Relaxed structures from a DFT study of NCCHO adsorbed on Cu(111)

They can include metastable forms and reference structures, such as a clean host or a free molecule. Learned potentials proposed many of the starting structures, and made any amorphous part.

A slab (C2Cu64HNO), relaxed in rev-vdW-DF2 with the first 32 atoms held:
69
Lattice="10.2041 0 0 -5.102 8.837 0 0 0 22.5" pbc="T T F"
Cu 1.276 0.736 6
Cu 3.826 0.736 6
Cu 6.378 0.736 6
Cu 8.929 0.736 6
Cu 0 2.946 6
Cu 2.551 2.946 6
Cu 5.102 2.946 6
Cu 7.653 2.946 6
Cu -1.276 5.155 6
Cu 1.275 5.155 6
Cu 3.826 5.155 6
Cu 6.378 5.155 6
Cu -2.551 7.364 6
Cu 0 7.364 6
Cu 2.551 7.364 6
Cu 5.102 7.364 6
Cu 0 0 8.083
Cu 2.551 0 8.083
Cu 5.102 0 8.083
Cu 7.653 0 8.083
Cu -1.276 2.209 8.083
Cu 1.275 2.209 8.083
Cu 3.826 2.209 8.083
Cu 6.378 2.209 8.083
Cu -2.551 4.418 8.083
Cu 0 4.418 8.083
Cu 2.551 4.418 8.083
Cu 5.102 4.418 8.083
Cu -3.827 6.628 8.083
Cu -1.276 6.628 8.083
Cu 1.276 6.628 8.083
Cu 3.826 6.628 8.083
Cu 7.625 1.488 10.133
Cu -1.304 3.691 10.13
Cu 1.244 3.701 10.132
Cu 3.804 3.697 10.136
Cu 6.357 3.697 10.134
Cu -2.58 5.92 10.142
Cu 2.526 5.914 10.144
Cu 5.081 5.906 10.138
Cu 3.803 8.122 10.135
Cu -0.005 1.477 10.172
Cu 2.521 1.48 10.162
Cu 5.054 1.48 10.166
Cu -0.032 5.927 10.165
Cu -3.838 8.124 10.163
Cu -1.302 8.11 10.217
Cu 1.233 8.113 10.167
Cu 6.362 0.78 12.19
Cu 8.89 0.763 12.201
Cu 3.812 0.853 12.241
Cu -0.043 2.982 12.197
Cu 2.517 3.035 12.165
Cu 5.084 2.997 12.193
Cu 7.62 2.96 12.203
Cu -1.318 5.13 12.166
Cu 6.327 5.146 12.201
Cu 1.256 5.165 12.193
Cu 3.798 5.183 12.204
Cu -2.652 7.283 12.237
Cu 2.55 7.392 12.195
Cu 5.04 7.37 12.178
Cu 1.21 0.794 12.282
Cu 0.051 7.364 12.292
O 2.552 0.507 13.838
C -2.524 8.01 14.178
N -0.071 7.192 14.425
C -1.215 7.506 14.408
H -3.329 7.645 14.825

A slab (C2Cu64HNO), relaxed in rev-vdW-DF2 with the first 32 atoms held:
69
Lattice="10.2041 0 0 -5.102 8.837 0 0 0 22.5" pbc="T T F"
Cu 1.276 0.736 6
Cu 3.826 0.736 6
Cu 6.378 0.736 6
Cu 8.929 0.736 6
Cu 0 2.946 6
Cu 2.551 2.946 6
Cu 5.102 2.946 6
Cu 7.653 2.946 6
Cu -1.276 5.155 6
Cu 1.275 5.155 6
Cu 3.826 5.155 6
Cu 6.378 5.155 6
Cu -2.551 7.364 6
Cu 0 7.364 6
Cu 2.551 7.364 6
Cu 5.102 7.364 6
Cu 0 0 8.083
Cu 2.551 0 8.083
Cu 5.102 0 8.083
Cu 7.653 0 8.083
Cu -1.276 2.209 8.083
Cu 1.275 2.209 8.083
Cu 3.826 2.209 8.083
Cu 6.378 2.209 8.083
Cu -2.551 4.418 8.083
Cu 0 4.418 8.083
Cu 2.551 4.418 8.083
Cu 5.102 4.418 8.083
Cu -3.827 6.628 8.083
Cu -1.276 6.628 8.083
Cu 1.276 6.628 8.083
Cu 3.826 6.628 8.083
Cu -0.03 1.492 10.133
Cu 1.245 3.69 10.136
Cu 3.794 3.694 10.141
Cu 6.352 3.693 10.136
Cu -0.039 5.898 10.143
Cu 2.519 5.91 10.132
Cu 5.074 5.915 10.137
Cu 3.806 8.126 10.132
Cu 2.539 1.476 10.161
Cu 5.077 1.48 10.161
Cu 7.609 1.486 10.171
Cu -1.305 3.719 10.168
Cu -2.571 5.912 10.168
Cu -3.829 8.106 10.173
Cu -1.292 8.106 10.191
Cu 1.246 8.134 10.156
Cu 1.218 0.773 12.203
Cu 3.765 0.787 12.23
Cu 8.897 0.766 12.203
Cu -0.04 2.966 12.205
Cu 2.502 2.972 12.203
Cu 5.05 3.005 12.179
Cu 7.619 2.98 12.199
Cu 1.271 5.137 12.184
Cu 3.784 5.177 12.207
Cu 6.29 5.157 12.168
Cu 0.084 7.301 12.166
Cu 2.569 7.378 12.178
Cu 5.045 7.391 12.2
Cu 6.356 0.821 12.294
Cu -1.353 5.15 12.284
Cu -2.649 7.391 12.269
O -1.821 6.527 13.938
N 5.178 0.682 14.073
C -0.273 8.361 14.128
C -0.584 6.993 14.2
H 0.081 6.379 14.822

A slab (C2Cu64HNO), relaxed in rev-vdW-DF2 with the first 32 atoms held:
69
Lattice="10.2041 0 0 -5.102 8.837 0 0 0 22.5" pbc="T T F"
Cu 1.276 0.736 6
Cu 3.826 0.736 6
Cu 6.378 0.736 6
Cu 8.929 0.736 6
Cu 0 2.946 6
Cu 2.551 2.946 6
Cu 5.102 2.946 6
Cu 7.653 2.946 6
Cu -1.276 5.155 6
Cu 1.275 5.155 6
Cu 3.826 5.155 6
Cu 6.378 5.155 6
Cu -2.551 7.364 6
Cu 0 7.364 6
Cu 2.551 7.364 6
Cu 5.102 7.364 6
Cu 0 0 8.083
Cu 2.551 0 8.083
Cu 5.102 0 8.083
Cu 7.653 0 8.083
Cu -1.276 2.209 8.083
Cu 1.275 2.209 8.083
Cu 3.826 2.209 8.083
Cu 6.378 2.209 8.083
Cu -2.551 4.418 8.083
Cu 0 4.418 8.083
Cu 2.551 4.418 8.083
Cu 5.102 4.418 8.083
Cu -3.827 6.628 8.083
Cu -1.276 6.628 8.083
Cu 1.276 6.628 8.083
Cu 3.826 6.628 8.083
Cu -0.031 1.493 10.136
Cu -1.309 3.701 10.13
Cu 1.239 3.699 10.131
Cu -2.58 5.911 10.139
Cu 2.514 5.91 10.137
Cu 5.073 5.912 10.147
Cu -3.858 8.119 10.142
Cu 3.796 8.122 10.141
Cu 2.54 1.483 10.16
Cu 5.078 1.501 10.155
Cu 7.609 1.49 10.157
Cu 3.809 3.693 10.166
Cu 6.327 3.692 10.181
Cu -0.038 5.923 10.161
Cu -1.293 8.127 10.185
Cu 1.231 8.114 10.16
Cu 6.393 0.715 12.216
Cu 1.228 0.762 12.197
Cu 3.778 0.757 12.242
Cu 8.909 0.76 12.203
Cu -0.047 2.967 12.203
Cu 2.473 2.988 12.179
Cu 7.632 2.984 12.19
Cu -1.328 5.158 12.191
Cu 1.241 5.161 12.185
Cu 3.776 5.219 12.192
Cu 6.347 5.214 12.203
Cu -2.607 7.391 12.196
Cu 2.536 7.379 12.191
Cu 5.069 7.4 12.213
Cu 5.061 3.066 12.326
Cu -0.048 7.326 12.294
C 5.214 0.822 13.859
N 4.782 2.007 13.933
O 0.075 7.401 14.563
C 0.164 8.589 14.873
H 5.41 0.065 15.926

A slab (C2Cu64HNO), relaxed in rev-vdW-DF2 with the first 32 atoms held:
69
Lattice="10.2041 0 0 -5.102 8.837 0 0 0 22.5" pbc="T T F"
Cu 1.276 0.736 6
Cu 3.826 0.736 6
Cu 6.378 0.736 6
Cu 8.929 0.736 6
Cu 0 2.946 6
Cu 2.551 2.946 6
Cu 5.102 2.946 6
Cu 7.653 2.946 6
Cu -1.276 5.155 6
Cu 1.275 5.155 6
Cu 3.826 5.155 6
Cu 6.378 5.155 6
Cu -2.551 7.364 6
Cu 0 7.364 6
Cu 2.551 7.364 6
Cu 5.102 7.364 6
Cu 0 0 8.083
Cu 2.551 0 8.083
Cu 5.102 0 8.083
Cu 7.653 0 8.083
Cu -1.276 2.209 8.083
Cu 1.275 2.209 8.083
Cu 3.826 2.209 8.083
Cu 6.378 2.209 8.083
Cu -2.551 4.418 8.083
Cu 0 4.418 8.083
Cu 2.551 4.418 8.083
Cu 5.102 4.418 8.083
Cu -3.827 6.628 8.083
Cu -1.276 6.628 8.083
Cu 1.276 6.628 8.083
Cu 3.826 6.628 8.083
Cu 5.073 1.494 10.141
Cu 7.622 1.491 10.142
Cu 6.348 3.702 10.136
Cu -2.587 5.908 10.131
Cu 5.069 5.91 10.13
Cu -1.312 8.12 10.137
Cu 1.248 8.121 10.146
Cu 3.798 8.121 10.139
Cu -0.016 1.5 10.187
Cu 2.507 1.486 10.16
Cu -1.285 3.692 10.161
Cu 1.252 3.71 10.155
Cu 3.784 3.699 10.156
Cu -0.017 5.902 10.166
Cu 2.501 5.902 10.181
Cu -3.863 8.132 10.161
Cu 3.813 0.751 12.19
Cu 6.346 0.772 12.213
Cu 8.874 0.763 12.196
Cu 2.57 2.925 12.214
Cu -0.046 2.966 12.244
Cu 5.085 2.969 12.203
Cu 7.607 2.971 12.197
Cu -1.352 5.197 12.179
Cu 3.807 5.193 12.189
Cu 6.332 5.176 12.203
Cu -2.584 7.37 12.185
Cu -0.049 7.428 12.192
Cu 2.522 7.423 12.203
Cu 5.051 7.367 12.191
Cu 1.23 0.697 12.295
Cu 1.235 5.274 12.326
C 1.398 3.031 13.859
N 0.955 4.212 13.931
O 1.368 0.773 14.559
C 1.462 1.961 14.87
H 1.622 2.27 15.922

A slab (C2Cu64HNO), relaxed in rev-vdW-DF2 with the first 32 atoms held:
69
Lattice="10.2041 0 0 -5.102 8.837 0 0 0 22.5" pbc="T T F"
Cu 1.276 0.736 6
Cu 3.826 0.736 6
Cu 6.378 0.736 6
Cu 8.929 0.736 6
Cu 0 2.946 6
Cu 2.551 2.946 6
Cu 5.102 2.946 6
Cu 7.653 2.946 6
Cu -1.276 5.155 6
Cu 1.275 5.155 6
Cu 3.826 5.155 6
Cu 6.378 5.155 6
Cu -2.551 7.364 6
Cu 0 7.364 6
Cu 2.551 7.364 6
Cu 5.102 7.364 6
Cu 0 0 8.083
Cu 2.551 0 8.083
Cu 5.102 0 8.083
Cu 7.653 0 8.083
Cu -1.276 2.209 8.083
Cu 1.275 2.209 8.083
Cu 3.826 2.209 8.083
Cu 6.378 2.209 8.083
Cu -2.551 4.418 8.083
Cu 0 4.418 8.083
Cu 2.551 4.418 8.083
Cu 5.102 4.418 8.083
Cu -3.827 6.628 8.083
Cu -1.276 6.628 8.083
Cu 1.276 6.628 8.083
Cu 3.826 6.628 8.083
Cu 5.059 1.502 10.136
Cu -1.308 3.691 10.15
Cu 1.242 3.695 10.145
Cu 6.348 3.682 10.139
Cu -2.578 5.911 10.14
Cu -0.034 5.907 10.142
Cu 5.07 5.892 10.138
Cu -3.844 8.139 10.142
Cu -1.299 8.135 10.128
Cu 3.794 8.105 10.123
Cu -0.031 1.468 10.196
Cu 2.502 1.495 10.172
Cu 7.633 1.472 10.155
Cu 3.787 3.735 10.187
Cu 2.531 5.914 10.186
Cu 1.255 8.112 10.164
Cu 5.192 7.379 12.098
Cu 8.847 0.708 12.241
Cu 3.785 0.778 12.206
Cu 6.29 0.788 12.2
Cu 7.615 2.946 12.21
Cu -0.052 2.975 12.198
Cu 2.509 2.997 12.206
Cu 5.049 2.995 12.21
Cu 6.38 5.139 12.17
Cu -1.317 5.165 12.216
Cu 1.19 5.163 12.196
Cu -2.539 7.381 12.183
Cu -0.079 7.392 12.202
Cu 1.26 0.783 12.341
Cu 2.388 7.399 12.265
Cu 3.762 5.221 12.368
N 3.837 6.759 13.679
C 4.099 8.015 13.7
O 0.612 0.68 14.549
C 9.785 0.025 14.754
H 9.249 0.083 15.722
